Relaxed structures from a DFT study of Ti(CH3)(NH2)Cl3 adsorbed on N/Ti-terminated TiN(100)

They can include metastable forms and reference structures, such as a clean host or a free molecule. Learned potentials proposed many of the starting structures, and made any amorphous part.

A slab (CCl3H5N49Ti49), relaxed in rev-vdW-DF2 with the first 48 atoms held:
107
Lattice="10.7848 0 0 -4.148 9.9552 0 0 0 25" pbc="T T F"
N 0.01 0 6
Ti 2.084 0.415 6
N 4.158 0.83 6
Ti 6.232 1.244 6
N 8.306 1.659 6
Ti -0.405 2.074 6
N 1.669 2.489 6
Ti 3.743 2.904 6
N 5.817 3.318 6
Ti 7.891 3.733 6
N -0.82 4.148 6
Ti 1.254 4.563 6
N 3.328 4.978 6
Ti 5.402 5.392 6
N 7.476 5.807 6
Ti -1.234 6.222 6
N 0.84 6.637 6
Ti 2.914 7.052 6
N 4.988 7.466 6
Ti 7.062 7.881 6
N -1.649 8.296 6
Ti 0.425 8.711 6
N 2.499 9.126 6
Ti 4.573 9.54 6
Ti 0.01 0 8.115
N 2.084 0.415 8.115
Ti 4.158 0.83 8.115
N 6.232 1.244 8.115
Ti 8.306 1.659 8.115
N -0.405 2.074 8.115
Ti 1.669 2.489 8.115
N 3.743 2.904 8.115
Ti 5.817 3.318 8.115
N 7.891 3.733 8.115
Ti -0.82 4.148 8.115
N 1.254 4.563 8.115
Ti 3.328 4.978 8.115
N 5.402 5.392 8.115
Ti 7.476 5.807 8.115
N -1.234 6.222 8.115
Ti 0.84 6.637 8.115
N 2.914 7.052 8.115
Ti 4.988 7.466 8.115
N 7.062 7.881 8.115
Ti -1.649 8.296 8.115
N 0.425 8.711 8.115
Ti 2.499 9.126 8.115
N 4.573 9.54 8.115
N 0.011 -0.001 10.242
Ti 2.118 0.393 10.22
Ti 6.215 1.209 10.225
N 8.303 1.658 10.241
Ti -0.396 2.069 10.212
N 1.671 2.487 10.241
Ti 3.745 2.879 10.219
N 5.818 3.313 10.242
Ti 7.891 3.734 10.218
N -0.82 4.151 10.241
Ti 1.252 4.587 10.219
N 3.327 4.981 10.242
Ti 5.395 5.398 10.213
N 7.48 5.808 10.242
Ti -1.216 6.248 10.222
Ti 2.879 7.082 10.224
N 4.985 7.467 10.24
Ti 7.087 7.888 10.22
Ti 4.544 9.532 10.221
N 4.161 0.82 10.26
N 0.837 6.646 10.26
N -1.639 8.297 10.262
N 2.49 9.125 10.255
Ti 0.425 8.711 10.383
Ti 0.005 0.008 12.227
Ti 8.314 1.67 12.226
Ti 1.66 2.492 12.225
Ti 5.824 3.329 12.229
Ti -0.827 4.139 12.229
Ti 3.337 4.974 12.225
Ti 7.472 5.795 12.231
Ti 4.998 7.46 12.222
N 2.062 0.429 12.33
N 6.252 1.266 12.345
N 3.737 2.935 12.326
N 1.258 4.533 12.326
N -1.251 6.196 12.333
N 2.936 7.041 12.341
N 7.031 7.874 12.332
N 4.598 9.547 12.35
Ti 4.149 0.866 12.374
N -0.405 2.074 12.375
N 7.892 3.732 12.379
N 5.402 5.392 12.375
Ti 0.843 6.6 12.374
Ti -1.696 8.285 12.375
Ti 2.53 9.133 12.416
N 0.416 8.709 12.499
N 2.504 9.125 14.545
Ti 0.468 8.72 14.669
Cl 4.143 1.113 14.837
Cl 0.933 6.37 14.836
Cl -1.924 8.24 14.852
H 6.882 0.055 15.007
H 3.055 8.395 15.005
C 0.703 8.774 16.825
H 1.381 7.98 17.17
H 1.099 9.746 17.154
H -0.281 8.622 17.295

A slab (CCl3H5N49Ti49), relaxed in rev-vdW-DF2 with the first 48 atoms held:
107
Lattice="10.7848 0 0 -4.148 9.9552 0 0 0 25" pbc="T T F"
N 0.01 0 6
Ti 2.084 0.415 6
N 4.158 0.83 6
Ti 6.232 1.244 6
N 8.306 1.659 6
Ti -0.405 2.074 6
N 1.669 2.489 6
Ti 3.743 2.904 6
N 5.817 3.318 6
Ti 7.891 3.733 6
N -0.82 4.148 6
Ti 1.254 4.563 6
N 3.328 4.978 6
Ti 5.402 5.392 6
N 7.476 5.807 6
Ti -1.234 6.222 6
N 0.84 6.637 6
Ti 2.914 7.052 6
N 4.988 7.466 6
Ti 7.062 7.881 6
N -1.649 8.296 6
Ti 0.425 8.711 6
N 2.499 9.126 6
Ti 4.573 9.54 6
Ti 0.01 0 8.115
N 2.084 0.415 8.115
Ti 4.158 0.83 8.115
N 6.232 1.244 8.115
Ti 8.306 1.659 8.115
N -0.405 2.074 8.115
Ti 1.669 2.489 8.115
N 3.743 2.904 8.115
Ti 5.817 3.318 8.115
N 7.891 3.733 8.115
Ti -0.82 4.148 8.115
N 1.254 4.563 8.115
Ti 3.328 4.978 8.115
N 5.402 5.392 8.115
Ti 7.476 5.807 8.115
N -1.234 6.222 8.115
Ti 0.84 6.637 8.115
N 2.914 7.052 8.115
Ti 4.988 7.466 8.115
N 7.062 7.881 8.115
Ti -1.649 8.296 8.115
N 0.425 8.711 8.115
Ti 2.499 9.126 8.115
N 4.573 9.54 8.115
N 0.005 -0.001 10.241
Ti 2.091 0.409 10.21
N 4.16 0.828 10.238
Ti 6.235 1.215 10.22
N 8.306 1.654 10.241
Ti -0.405 2.075 10.216
N 1.668 2.493 10.24
Ti 3.74 2.929 10.214
N 5.816 3.322 10.24
Ti 7.884 3.739 10.21
N -0.817 4.149 10.24
Ti 1.272 4.591 10.22
Ti 5.367 5.425 10.222
N 7.474 5.809 10.239
Ti -1.209 6.231 10.218
Ti 7.033 7.874 10.218
N -1.647 8.296 10.242
Ti 0.465 8.69 10.228
Ti 4.55 9.505 10.234
N 3.325 4.987 10.262
N 0.849 6.639 10.263
N 4.978 7.466 10.254
N 2.502 9.114 10.268
Ti 2.913 7.052 10.389
Ti 0.017 0.014 12.226
Ti 4.141 0.836 12.218
Ti 8.317 1.674 12.225
Ti 1.659 2.481 12.227
Ti 5.825 3.322 12.222
Ti -0.824 4.136 12.229
Ti 7.489 5.8 12.22
Ti -1.655 8.306 12.226
N 6.227 1.279 12.324
N 3.746 2.875 12.32
N 1.237 4.537 12.327
N 5.427 5.382 12.334
N -1.266 6.214 12.327
N 7.088 7.888 12.345
N 0.402 8.731 12.345
N 2.082 0.417 12.373
N -0.405 2.075 12.377
N 7.891 3.734 12.374
Ti 3.331 4.929 12.38
Ti 0.782 6.624 12.38
Ti 5.035 7.474 12.414
Ti 2.493 9.149 12.408
N 4.59 9.568 12.365
N 2.904 7.046 12.515
H 6.275 0.251 14.244
N 4.998 7.445 14.514
Ti 2.937 7.137 14.619
Cl 3.426 4.704 14.804
Cl 0.555 6.56 14.825
C 2.491 9.306 14.776
H 5.469 6.674 14.997
H 5.252 8.299 15.019
H 3.373 9.647 15.341
H 1.692 9.096 15.504
Cl 3.124 7.185 16.939
